Relaxed crystal structures

MgAl2O4 (P4122), relaxed in r2SCAN:
{"group": "P4_122", "cell": {"a": 5.693, "c": 8.006}, "sites": [["Mg", "4a", 0, 0.2472, 0], ["Al", "4c", 0.2545, 0.2545, 0.375], ["Al", "4b", 0.5, 0.2467, 0], ["O", "8d", 0.0109, 0.2653, 0.7443], ["O", "8d", 0.2645, 0.4911, 0.9882]]}

AlHfTaN4 (P4122), relaxed in r2SCAN:
{"group": "P4_122", "cell": {"a": 6.16, "c": 8.702}, "sites": [["Hf", "4a", 0, 0.2523, 0], ["Al", "4c", 0.2505, 0.2505, 0.375], ["Ta", "4b", 0.5, 0.2495, 0], ["N", "8d", 0.0133, 0.2588, 0.7496], ["N", "8d", 0.2581, 0.4935, 0.9907]]}

HfTiSiN4 (P4122), relaxed in r2SCAN:
{"group": "P4_122", "cell": {"a": 5.968, "c": 8.421}, "sites": [["Hf", "4a", 0, 0.2604, 0], ["Si", "4c", 0.2492, 0.2492, 0.375], ["Ti", "4b", 0.5, 0.2633, 0], ["N", "8d", 0.0015, 0.2578, 0.7427], ["N", "8d", 0.2607, 0.5072, 0.9961]]}

BeCoAlO4 (P4122), relaxed in r2SCAN:
{"group": "P4_122", "cell": {"a": 5.427, "c": 7.672}, "sites": [["Co", "4a", 0, 0.2492, 0], ["Be", "4c", 0.2503, 0.2503, 0.375], ["Al", "4b", 0.5, 0.2474, 0], ["O", "8d", 0.0062, 0.2519, 0.7525], ["O", "8d", 0.2526, 0.4931, 0.9956]]}

BeAlCrO4 (P4122), relaxed in r2SCAN:
{"group": "P4_122", "cell": {"a": 5.527, "c": 7.766}, "sites": [["Cr", "4a", 0, 0.2433, 0], ["Be", "4c", 0.2564, 0.2564, 0.375], ["Al", "4b", 0.5, 0.249, 0], ["O", "8d", 0.0011, 0.2599, 0.7461], ["O", "8d", 0.2571, 0.491, 0.9934]]}

BeCoRhO4 (P4122), relaxed in r2SCAN:
{"group": "P4_122", "cell": {"a": 5.593, "c": 7.89}, "sites": [["Co", "4a", 0, 0.2412, 0], ["Be", "4c", 0.2476, 0.2476, 0.375], ["Rh", "4b", 0.5, 0.2417, 0], ["O", "8d", -0.0039, 0.2366, 0.7561], ["O", "8d", 0.2374, 0.4951, 0.0072]]}

BeCo2O4 (Fd-3m), relaxed in r2SCAN:
{"group": "Fd-3m", "origin": 2, "cell": {"a": 7.669}, "sites": [["Be", "8a", 0.125, 0.125, 0.125], ["Co", "16d", 0.5, 0.5, 0.5], ["O", "32e", 0.2528, 0.2528, 0.2528]]}

MgCoAlO4 (P4122), relaxed in r2SCAN:
{"group": "P4_122", "cell": {"a": 5.712, "c": 8.087}, "sites": [["Co", "4a", 0, 0.2529, 0], ["Mg", "4c", 0.2466, 0.2466, 0.375], ["Al", "4b", 0.5, 0.2523, 0], ["O", "8d", 0.0309, 0.2524, 0.7634], ["O", "8d", 0.253, 0.4769, 0.9857]]}

MgRh2O4 (Fd-3m), no spin, relaxed in r2SCAN:
{"group": "Fd-3m", "origin": 2, "cell": {"a": 8.548}, "sites": [["Mg", "8a", 0.125, 0.125, 0.125], ["Rh", "16d", 0.5, 0.5, 0.5], ["O", "32e", 0.26, 0.26, 0.26]]}

Al2SiO2N2 (P4122), relaxed in r2SCAN:
{"group": "P4_122", "cell": {"a": 5.626, "c": 7.78}, "sites": [["Al", "4a", 0, 0.2662, 0], ["Si", "4c", 0.255, 0.255, 0.375], ["Al", "4b", 0.5, 0.2739, 0], ["O", "8d", 0.0015, 0.2382, 0.7518], ["N", "8d", 0.243, 0.4968, 0.996]]}

BeCoAlO4 (Pnma), relaxed in r2SCAN:
{"group": "Pnma", "cell": {"a": 9.429, "b": 5.47, "c": 4.409}, "sites": [["Co", "4a", 0, 0, 0], ["Al", "4c", 0.2712, 0.25, 0.9942], ["Be", "4c", 0.0912, 0.25, 0.4306], ["O", "4c", 0.0939, 0.25, 0.7867], ["O", "4c", 0.4344, 0.25, 0.2347], ["O", "8d", 0.1647, 0.0172, 0.2584]]}

BeCo2O4 (Pnma), no spin, relaxed in r2SCAN:
{"group": "Pnma", "cell": {"a": 9.433, "b": 5.452, "c": 4.396}, "sites": [["Co", "4a", 0, 0, 0], ["Co", "4c", 0.2667, 0.25, 1.0008], ["Be", "4c", 0.0928, 0.25, 0.4341], ["O", "4c", 0.0929, 0.25, 0.7893], ["O", "4c", 0.4371, 0.25, 0.2311], ["O", "8d", 0.1636, 0.017, 0.2582]]}
